Computed properties of Fr2CuAgO4 (Amm2)

Fr2CuAgO4 was built from FrCuO2 (Cmcm; itself a constructed crystal) by replacing 50% of the Cu by Ag in an ordered pattern.

Method
Structure relaxed by r2SCAN in our DFT code. Also run on that structure: the hybrid HSE06 (VASP). Relaxed separately: PBEsol (VASP) and PBEsol+U (our DFT code; an effective U of 5 eV on Cu d (orthogonalised atomic orbitals)).

Computing times, on virtual CPUs of a shared AMD EPYC server
Method | k-points | One run
r2SCAN (our DFT code) | 5×5×5 | 79 s on 1 CPU
PBEsol (VASP) | 5×5×5 | not given
PBEsol+U (our DFT code) | 5×5×5 | 33 s on 1 CPU
r2SCAN (our DFT code, second run) | 5×5×5 | 43 s on 1 CPU
mTASK (VASP) | 5×5×5 | not given
M06-SX (VASP) | 3×3×3 | not given
HSE06 (VASP) | 3×3×3 | not given
One run is the wall time to compute the 8-atom cell from scratch, at fixed geometry with those k-points, plus any analysis of its bands, orbitals and charges, which differs between methods.

Structure
data_Fr2CuAgO4
_symmetry_space_group_name_H-M 'Amm2'
_symmetry_Int_Tables_number 38
_cell_length_a 5.729
_cell_length_b 5.464
_cell_length_c 12.434
_cell_angle_alpha 90
_cell_angle_beta 90
_cell_angle_gamma 90
loop_
_atom_site_label
_atom_site_fract_x
_atom_site_fract_y
_atom_site_fract_z
O1 0.2275 0 0.3976
O2 0.2342 0 0.6008
Ag1 0.5 0 0.4974
Cu1 0 0 0.501
Fr1 0.5 0 0.1884
Fr2 0 0 0.8164

Cu has 4 O at 1.83 Å.

Properties
Band gap (eV): r2SCAN gives 1.37, HSE06 gives 2.76, PBEsol gives 0.89, PBEsol+U gives 0.98
Formation energy (eV/atom): r2SCAN gives −0.906, PBEsol gives −0.858
Volume per atom (Å³): r2SCAN gives 24.33, PBEsol gives 23.59, PBEsol+U gives 23.63
Mean static permittivity: r2SCAN gives 7.3
Bulk modulus (GPa): PBEsol gives 31, PBEsol+U gives 31
Long-wavelength refractive index: r2SCAN gives 1.96

In r2SCAN the gap is indirect; the valence edge is mainly O p; the conduction edge is mainly O p and Cu d. The machine-learned potential PET-MAD-S 1.6 has no result, as it relaxes the crystal to another structure.

Stability
At 0 K, r2SCAN finds no imaginary vibration at the zone centre. Its r2SCAN energy of mixing from FrCuO2 and FrAgO2 in the Cmcm structure is +9 meV/atom.